Relaxed surfaces of BaBi2O6 (P-31m)

Miller indices refer to the conventional cell with roughly a = 5.7 Å, c = 5.9 Å. A slab's termination, or an adsorbate's site, needn't be the most stable one. Unless it was free, the lattice is the bulk crystal's, which may come from another functional.

A (0001) slab (3 Ba, 6 Bi and 18 O atoms), relaxed in r2SCAN+rVV10 with the first 9 atoms held:
27
Lattice="5.5925 0 0 -2.7963 4.8433 0 0 0 31.2865" pbc="T T F"
O 2.129 0 13.621
O -1.065 1.844 13.621
O 1.732 2.999 13.621
Bi 2.796 1.614 14.806
Bi 0 3.229 14.806
O 3.463 0 15.991
O 1.065 1.844 15.991
O -1.732 2.999 15.991
Ba 0 0 17.666
O 2.014 0 8.027
O -1.007 1.744 8.027
O 1.789 3.099 8.027
Bi 2.796 1.614 9.083
Bi 0 3.229 9.083
O 3.383 0 10.352
O 1.105 1.914 10.352
O -1.691 2.93 10.352
Ba 0 0 11.792
O 1.84 0 19.721
O -0.92 1.593 19.721
O 1.877 3.25 19.721
Bi 2.796 1.614 20.727
Bi 0 3.229 20.727
O 3.123 0 22.094
O 1.235 2.139 22.094
O -1.561 2.704 22.094
Ba 0 0 22.614

A (2-1-12) slab (6 Ba, 12 Bi and 36 O atoms), relaxed in r2SCAN+rVV10 with the first 20 atoms held:
54
Lattice="8.0001 0 0 0 9.6865 0 0 0 27.797" pbc="T T F"
O 6.239 1.844 11.899
O 6.239 7.843 11.899
Ba 0.181 0 12.309
Bi 4.181 1.614 12.309
Bi 4.181 8.072 12.309
O 2.123 1.844 12.719
O 2.123 7.843 12.719
O 1.845 4.843 13.003
O 4.562 0 13.614
O 4.284 2.999 13.899
O 4.284 6.687 13.899
Bi 2.226 3.229 14.308
Ba 6.226 4.843 14.308
Bi 2.226 6.458 14.308
O 0.168 2.999 14.718
O 0.168 6.687 14.718
O 7.891 0 15.002
O 2.607 4.843 15.614
O 2.33 1.844 15.898
O 2.33 7.843 15.898
Bi 7.953 1.649 8.149
Bi 0.387 7.706 8.071
O 2.329 7.1 8.245
Ba 3.864 9.016 8.617
O 6.019 7.802 8.739
O 5.987 1.628 8.8
O 5.677 4.782 8.993
O 0.759 9.638 9.039
O 0.193 2.97 9.726
O 0.179 6.638 9.888
Bi 6.098 3.211 10.272
Ba 2.172 5.005 10.276
Bi 6.142 6.449 10.253
O 4.04 2.976 10.711
O 4.059 6.764 10.694
O 3.701 0.004 11.047
O 6.501 4.818 11.583
Bi 0.25 1.641 16.293
Bi 0.246 8.053 16.311
Ba 4.273 0.011 16.358
O 6.203 1.799 16.617
O 6.2 7.857 16.652
O 5.858 4.764 16.89
O 0.639 0.012 17.662
O 0.301 3.036 17.852
O 0.271 6.657 17.908
Ba 2.508 4.779 18.228
Bi 6.183 6.342 18.179
Bi 6.175 3.169 18.263
O 4.256 2.833 18.625
O 4.333 6.799 18.674
O 7.043 0.156 18.862
O 7.047 1.192 19.54
O 6.675 4.798 19.523

A (11-22) slab (6 Ba, 12 Bi and 36 O atoms), relaxed in r2SCAN+rVV10:
54
Lattice="8.0001 0 0 0 9.6865 0 0 0 26.5003" pbc="T T F"
O 4.94 0 7.757
O 2.343 2.923 8.134
O 2.343 6.764 8.134
O 5.602 2.714 8.211
O 5.602 6.973 8.211
Ba 7.788 0 8.396
Bi 3.784 1.642 8.457
Bi 3.784 8.045 8.457
O 2.456 0 8.746
O 7.265 4.843 9.884
Ba 1.939 4.843 10.007
O 7.56 1.813 10.182
Bi 5.957 3.215 10.208
Bi 5.957 6.472 10.208
O 7.56 7.874 10.182
O 4.321 1.845 10.448
O 4.321 7.841 10.448
O 4.632 4.843 10.501
O 1.237 0 11.909
O 1.495 3.018 12.168
O 1.495 6.668 12.168
Bi 7.923 1.613 12.261
O 6.329 2.999 12.27
O 6.329 6.688 12.27
Bi 7.923 8.073 12.261
Ba 3.922 0 12.358
O 6.6 0 12.568
O 3.174 4.843 13.932
Ba 5.852 4.843 14.142
O 3.445 1.844 14.23
Bi 1.851 3.23 14.24
Bi 1.851 6.457 14.24
O 3.445 7.842 14.23
O 0.279 1.825 14.332
O 0.279 7.861 14.332
O 0.537 4.843 14.591
O 5.141 0 16
O 5.453 2.998 16.053
O 5.453 6.689 16.053
Bi 3.817 1.628 16.293
O 2.214 3.031 16.318
O 2.214 6.656 16.318
Bi 3.817 8.058 16.293
Ba 7.835 0 16.493
O 2.509 0 16.616
O 7.317 4.843 17.755
Bi 5.99 3.201 18.043
Bi 5.99 6.485 18.043
Ba 1.986 4.843 18.105
O 4.172 2.129 18.29
O 4.172 7.557 18.29
O 7.431 1.921 18.366
O 7.431 7.766 18.366
O 4.833 4.843 18.743
